Computed properties of MgCd3At8 (I-42m)

This crystal was built from ZnAt2 (P42/nmc; itself a constructed crystal) by replacing Zn by Mg, then replacing 75% of the Mg by Cd in an ordered pattern.

Structure relaxed by HSE06+D3 in the program VASP. Relaxed separately: r2SCAN+D3(BJ) (our DFT code), the machine-learned potential PET-MAD-S 1.6+D3(BJ) and rVV10 (our DFT code).

Computing times, on virtual CPUs of a shared AMD EPYC server
Method | k-points | One run
HSE06+D3 (VASP) | 2×2×2 | not given
rVV10 (our DFT code) | 4×4×4 | 90 s on 2 CPUs
r2SCAN+D3(BJ) (our DFT code) | 4×4×4 | 2.2 min on 2 CPUs
PET-MAD-S 1.6+D3(BJ) | n/a | under 1 s on 1 CPU
One run is the wall time to compute the 12-atom cell from scratch, at fixed geometry with those k-points, plus any analysis of its bands, orbitals and charges, which differs between methods. Semilocal runs correct the energies, forces and stresses of HSE06+D3 (VASP) for a coarse k-mesh, and a single run's time leaves them out.

Spin-orbit coupling splits the 6p bands of At by 2 eV or more, so the gaps, masses and densities of states of a method without it are rough. HSE06+D3 (VASP): In tests on layered crystals, this functional mostly had a layer's own lattice within 1%, but put the layers 2 to 3% too far apart. The HSE06+D3 k-mesh is coarse, which can put its gap about 0.1 eV off.

{"space_group": "I-42m (No. 121)", "abc_angstrom": [6.337, 6.337, 27.003], "angles": [90, 90, 90], "sites": [["Cd", "4d", 0, 0.5, 0.25], ["Cd", "2a", 0, 0, 0], ["Mg", "2b", 0, 0, 0.5], ["At", "8i", 0.2452, 0.2452, 0.4338], ["At", "8i", 0.2496, 0.2496, 0.1822]]}

Mg has 4 At at 2.83 Å; Cd has 4 At at 2.89 to 2.90 Å.

At 0 K, HSE06+D3 finds no imaginary vibration at the zone centre.

Property | HSE06+D3 | r2SCAN+D3(BJ) | PET-MAD-S 1.6+D3(BJ) | rVV10
Band gap (eV) | 2.34 | 1.85 | n/a | 1.00
Formation energy (eV/atom) | n/a | −0.878 | −0.762 | −0.680
Volume per atom (Å³) | 45.18 | 43.99 | 42.57 | 43.89
Bulk modulus (GPa) | n/a | n/a | 14 | 16
Harmonic-mean electron mass (m_e) | n/a | 0.184 | n/a | 0.131
Harmonic-mean hole mass (m_e) | n/a | n/a | n/a | 0.40
Shear modulus (GPa) | n/a | n/a | 4 | 6

In HSE06+D3 the gap is direct in this ordered cell; the valence edge is mainly At p; the conduction edge is mainly Cd s, At p and At s.